Relaxed surfaces of ScIrCr6Te12 (P-31m)

Miller indices refer to the conventional cell with roughly a = 6.9 Å, c = 12.3 Å. A slab's termination, or an adsorbate's site, needn't be the most stable one. Unless it was free, the lattice is the bulk crystal's, which may come from another functional.

A (0001) slab (12 Cr, 2 Ir, 2 Sc and 24 Te atoms, net moment 37.1 μB), relaxed in r2SCAN with the first 14 atoms held:
40
Lattice="6.9021 0 0 0 11.9547 0 0 0 27.3334" pbc="T T F"
Te 2.281 0 11.961
Te 5.762 1.975 11.961
Te 2.311 4.002 11.961
Te 5.732 5.977 11.961
Te 2.311 7.952 11.961
Te 5.762 9.98 11.961
Cr 0 0 13.556
Cr 3.451 5.977 13.556
Te 4.493 0 15.091
Te 1.204 2.086 15.091
Te 4.655 3.891 15.091
Te 1.042 5.977 15.091
Te 4.655 8.064 15.091
Te 1.204 9.869 15.091
Cr 0.021 0 7.739
Te 4.601 0 9
Te 1.151 2.016 9.01
Te 4.57 4.052 9.036
Te 1.199 5.977 9.048
Te 4.57 7.902 9.036
Te 1.151 9.939 9.01
Cr 3.482 2.022 10.507
Cr 6.869 4.014 10.499
Cr 6.869 7.941 10.499
Cr 3.482 9.932 10.507
Ir 0.003 0 10.56
Ir 3.445 5.977 10.581
Cr 3.474 1.981 16.709
Cr 6.88 3.976 16.715
Sc 3.433 5.977 16.677
Cr 6.88 7.979 16.715
Cr 3.474 9.974 16.709
Sc 0.032 0 16.846
Te 2.498 0 18.323
Te 5.678 2.125 18.317
Te 5.678 9.83 18.317
Te 2.216 3.842 18.385
Te 5.882 5.977 18.386
Te 2.216 8.113 18.385
Cr 3.426 5.977 19.522

A (0001) slab (6 Cr, 1 Ir, 1 Sc and 12 Te atoms, net moment 18.6 μB), relaxed in r2SCAN with the first 7 atoms held:
20
Lattice="6.9021 0 0 -3.451 5.9774 0 0 0 25.7381" pbc="T T F"
Cr 0 0 11.961
Te 4.493 0 13.495
Te 1.204 2.086 13.495
Te -2.247 3.891 13.495
Sc 0 0 15.125
Cr 3.451 1.992 15.125
Cr 0 3.985 15.125
Te 4.664 0 7.526
Te 1.119 1.938 7.526
Te -2.332 4.039 7.526
Cr 3.451 1.992 8.967
Cr 0 3.985 8.967
Ir 0 0 9.078
Te 2.292 0 10.434
Te -1.146 1.985 10.434
Te 2.305 3.992 10.434
Te 2.451 0 16.809
Te -1.226 2.123 16.809
Te 2.225 3.854 16.809
Cr 0 0 17.959

A (2-1-12) slab (24 Cr, 4 Ir, 4 Sc and 48 Te atoms, net moment 73.1 μB), relaxed in r2SCAN:
80
Lattice="11.9547 0 0 0 14.2207 0 0 0 27.0227" pbc="T T F"
Te 0 5.131 8.164
Te 4.15 5.315 8.62
Te 7.805 5.315 8.62
Te 5.977 12.54 8.642
Te 1.985 12.728 8.638
Te 9.97 12.728 8.638
Sc 0 10.749 9.012
Cr 2.065 3.621 9.096
Cr 9.89 3.621 9.096
Te 2.192 8.808 9.138
Te 9.763 8.808 9.138
Te 5.977 8.986 9.06
Te 0 1.801 9.323
Te 4.071 1.801 9.252
Te 7.883 1.801 9.252
Cr 3.973 10.951 9.259
Cr 7.982 10.951 9.259
Ir 5.977 3.657 9.519
Cr 0 7.378 9.484
Cr 5.977 6.376 10.431
Cr 0 13.528 10.493
Te 2.018 3.948 11.718
Te 9.937 3.948 11.718
Te 0 11.049 11.822
Sc 5.977 9.255 11.887
Te 3.872 11.274 11.883
Te 8.083 11.274 11.883
Cr 4.018 2.095 11.954
Cr 7.937 2.095 11.954
Te 5.977 3.982 12.05
Cr 2.05 9.194 11.965
Cr 9.905 9.194 11.965
Ir 0 2.214 12.055
Te 0 7.267 12.137
Te 5.977 0.219 12.283
Te 1.931 0.327 12.287
Te 10.024 0.327 12.287
Te 3.933 7.219 12.26
Te 8.022 7.219 12.26
Cr 0 4.72 13.431
Cr 5.977 11.996 13.592
Te 4.047 2.169 14.736
Te 7.908 2.169 14.736
Te 0 2.277 14.74
Te 2.044 9.498 14.762
Te 9.91 9.498 14.762
Te 5.977 9.45 14.885
Ir 5.977 0.282 14.968
Te 0 12.735 14.973
Cr 1.959 0.401 15.069
Cr 9.996 0.401 15.069
Te 2.105 5.443 15.139
Te 9.85 5.443 15.139
Sc 0 7.461 15.135
Cr 3.927 7.523 15.057
Cr 8.028 7.523 15.057
Te 5.977 5.667 15.201
Te 3.96 12.769 15.304
Te 7.995 12.769 15.304
Cr 5.977 3.188 16.53
Cr 0 10.341 16.592
Cr 5.977 9.339 17.539
Ir 0 13.06 17.504
Te 5.977 0.695 17.7
Te 1.906 0.695 17.771
Te 10.049 0.695 17.771
Cr 2.005 5.766 17.764
Cr 9.95 5.766 17.764
Te 3.786 7.908 17.884
Te 8.169 7.908 17.884
Cr 3.913 13.096 17.927
Cr 8.042 13.096 17.927
Sc 5.977 5.968 18.011
Te 0 7.73 17.962
Te 3.993 3.989 18.384
Te 7.962 3.989 18.384
Te 0 4.176 18.381
Te 1.828 11.402 18.402
Te 10.127 11.402 18.402
Te 5.977 11.586 18.858

A (10-10) slab (12 Cr, 2 Ir, 2 Sc and 24 Te atoms, net moment 36.3 μB), relaxed in r2SCAN:
40
Lattice="6.9021 0 0 0 12.4334 0 0 0 25.0497" pbc="T T F"
Te 2.181 1.552 7.467
Te 4.602 4.807 7.498
Te 2.3 7.627 7.498
Te 4.721 10.881 7.467
Cr 0 6.217 7.819
Cr 0 0 7.982
Cr 3.454 3.173 9.424
Cr 3.448 9.26 9.424
Sc 3.451 0 9.514
Ir 3.451 6.217 9.501
Te 5.828 1.75 9.621
Te 1.194 4.691 9.581
Te 5.708 7.742 9.581
Te 1.074 10.683 9.621
Te 4.58 4.783 11.486
Cr 0 6.217 11.542
Te 2.322 7.65 11.486
Cr 0 0 11.556
Te 2.252 1.626 11.617
Te 4.65 10.807 11.617
Te 5.703 1.626 13.433
Te 1.199 10.807 13.433
Cr 3.451 0 13.493
Cr 3.451 6.217 13.508
Te 1.129 4.783 13.564
Te 5.773 7.65 13.564
Te 2.377 1.75 15.429
Te 4.525 10.683 15.429
Sc 0 0 15.536
Te 4.645 4.691 15.469
Ir 0 6.217 15.549
Te 2.257 7.742 15.469
Cr 0.003 3.173 15.625
Cr 6.899 9.26 15.625
Cr 3.451 0 17.068
Cr 3.451 6.217 17.231
Te 5.632 1.552 17.582
Te 1.151 4.807 17.552
Te 5.751 7.627 17.552
Te 1.27 10.881 17.582

A (2-1-11) slab (24 Cr, 4 Ir, 4 Sc and 48 Te atoms, net moment 72.9 μB), relaxed in r2SCAN with the first 27 atoms held:
80
Lattice="11.9547 0 0 5.9774 12.9035 0 0 0 28.1226" pbc="T T F"
Te 11.955 9.209 12.19
Te 8.064 9.166 12.346
Te 15.846 9.166 12.346
Cr 11.955 1.202 12.467
Te 5.977 5.862 12.546
Te 9.98 5.854 12.575
Te 13.93 5.854 12.575
Cr 3.985 4.144 13.284
Cr 7.97 4.144 13.284
Ir 11.955 4.144 13.284
Te 1.975 2.435 13.993
Te 5.977 2.426 14.022
Te 9.98 2.435 13.993
Cr 11.955 7.086 14.101
Te 9.869 12.027 14.222
Te 14.041 12.027 14.222
Te 5.977 11.983 14.378
Cr 7.97 10.135 14.947
Sc 11.955 10.135 14.947
Cr 15.94 10.135 14.947
Te 5.977 8.286 15.515
Te 9.869 8.243 15.672
Te 14.041 8.243 15.672
Cr 5.977 0.279 15.793
Te 4.002 4.931 15.901
Te 7.952 4.931 15.901
Te 11.955 4.939 15.871
Te 11.955 0.743 7.64
Te 4.023 0.9 7.565
Te 7.932 0.9 7.565
Sc 11.955 11.934 8.396
Cr 7.985 12.185 8.531
Cr 15.924 12.185 8.531
Te 11.955 6.245 8.615
Te 5.977 10.234 8.819
Te 9.771 10.06 8.945
Te 14.139 10.06 8.945
Te 4.077 6.648 9.087
Te 7.877 6.648 9.087
Cr 5.977 1.982 9.273
Cr 11.955 8.694 9.537
Cr 9.938 5.091 9.991
Cr 13.972 5.091 9.991
Ir 5.977 5.143 10.095
Te 11.955 3.304 10.648
Te 4.034 3.362 10.619
Te 7.921 3.362 10.619
Cr 5.977 7.959 10.657
Te 2.105 0.134 11.019
Te 9.849 0.134 11.019
Te 11.955 12.815 11.095
Cr 9.901 11.046 11.6
Cr 14.008 11.046 11.6
Sc 5.977 11.054 11.588
Ir 5.977 3.178 16.59
Cr 1.988 3.247 16.659
Cr 9.967 3.247 16.659
Te 11.955 1.446 16.962
Te 3.999 1.489 17.257
Te 7.956 1.489 17.257
Cr 5.977 6.22 17.441
Te 8.071 11.16 17.643
Te 15.838 11.16 17.643
Te 11.955 11.038 17.734
Cr 9.921 9.142 18.148
Cr 13.988 9.142 18.148
Sc 5.977 9.242 18.174
Cr 5.977 12.475 18.912
Te 3.995 7.444 19.075
Te 7.96 7.444 19.075
Te 11.955 7.727 19.068
Te 1.945 4.123 19.226
Te 5.977 4.078 19.186
Te 10.01 4.123 19.226
Ir 11.955 2.298 19.389
Cr 3.944 2.305 19.753
Cr 8.011 2.305 19.753
Te 1.81 0.823 20.597
Te 10.145 0.823 20.597
Te 5.977 0.874 20.703
